Relaxed point defects in MnSiO3 (P-1)

Each is one defect in a periodic cell, named by the atoms that it adds and removes. Nearby atoms may have rearranged, and its site needn't be the most stable one. Unless it was free, the lattice is the bulk crystal's, which may come from another functional.

One O vacancy (Mn20O59Si20, net moment 20 μB), relaxed in r2SCAN+U:
99
Lattice="-7.129 0.431 -6.67 8.1539 0.446 -6.6736 19.5081 -10.5283 -13.374" pbc="T T T"
O 18.282 -9.858 -23.027
O 21.252 -8.508 -21.82
Si 17.904 -9.003 -21.677
O 16.345 -8.971 -21.3
Mn 15.352 -6.96 -21.254
O 18.675 -9.665 -20.402
Mn 12.833 -8.472 -19.857
Mn 20.442 -8.476 -19.855
O 11.658 -6.529 -19.752
O 14.564 -7.092 -19.283
Mn 13.288 -5.165 -19.164
Mn 17.16 -10.031 -18.859
Mn 25.183 -9.911 -18.709
O 16.926 -8.087 -18.319
Si 15.582 -7.248 -18.034
O 10.031 -3.605 -17.995
O 12.262 -8.618 -17.786
O 19.966 -8.592 -17.8
Mn 18.625 -6.984 -17.72
Mn 10.981 -6.943 -17.72
Si 8.528 -4.156 -17.586
O 8.621 -5.788 -17.525
O 16.183 -5.857 -17.433
O 12.622 -5.756 -17.217
O 14.686 -7.856 -16.796
O 22.382 -7.785 -16.803
Si 13.42 -8.934 -16.73
Si 21.124 -8.869 -16.75
O 17.682 -10.278 -16.367
O 8.337 -3.589 -16.101
Si 12.531 -5.089 -15.763
O 17.84 -7.884 -15.354
O 10.227 -7.905 -15.336
Si 5.464 -2.071 -15.318
O 20.783 -8.901 -15.175
O 11.007 -5.411 -15.225
O 4.091 -1.268 -15.061
Si 17.365 -9.425 -15.005
O 5.977 -5.541 -14.653
O 15.818 -9.396 -14.591
Mn 14.83 -7.394 -14.589
O 13.625 -5.523 -14.647
Si 10.249 -6.564 -14.353
Si 17.878 -6.548 -14.365
Mn 7.722 -4.222 -14.188
O 8.747 -6.099 -14.049
O 16.384 -6.066 -14.046
O 6.446 -2.189 -14.036
O 18.223 -10.077 -13.776
O 9.346 -2.793 -13.601
O 11.156 -6.958 -13.066
O 2.357 0.419 -12.996
O 4.152 -3.719 -12.668
O 14.059 -7.499 -12.617
O 11.776 -3.625 -12.616
Mn 12.777 -5.544 -12.474
Si 10.274 -3.154 -12.317
Si 2.712 -3.078 -12.348
Mn 5.729 -2.483 -12.063
O 6.914 -4.265 -12.016
O 14.558 -4.185 -12.04
Si 3.378 -0.091 -11.782
O 16.43 -8.484 -11.642
O -0.227 -0.799 -11.558
O 7.229 -0.757 -11.622
O 3.002 -1.695 -11.509
Si 15.1 -7.622 -11.389
O 9.527 -4.282 -11.406
O 10.274 -1.796 -11.351
Si 8.018 -4.682 -10.896
O 12.109 -6.187 -10.552
O 2.75 0.578 -10.363
Si -0.536 -0.803 -9.974
Si 7.026 -0.75 -10.015
O -1.808 -1.861 -9.869
O 5.774 -1.842 -9.92
O 7.872 -4.011 -9.45
O 4.438 -3.922 -9.272
O 12.063 -3.907 -9.263
Si 12.011 -5.524 -9.098
Mn 9.509 -2.776 -8.999
O 8.224 -1.075 -9.003
Mn 1.869 -2.858 -8.943
O 0.623 -1.129 -8.921
Si 4.942 -2.507 -8.658
O 10.49 -5.854 -8.565
O 3.556 -1.742 -8.383
Mn -4.693 0.183 -8.107
Mn 2.962 0.164 -8.076
Mn 7.224 -4.615 -7.51
O 5.976 -2.601 -7.419
O 8.881 -3.173 -6.949
Mn 7.754 -1.221 -6.854
Mn 0.035 -1.246 -6.849
O 1.79 -0.087 -6.291
Mn 5.184 -2.757 -5.442
O 4.183 -0.789 -5.427
Si 2.63 -0.715 -5.047
O 2.319 0.186 -3.703
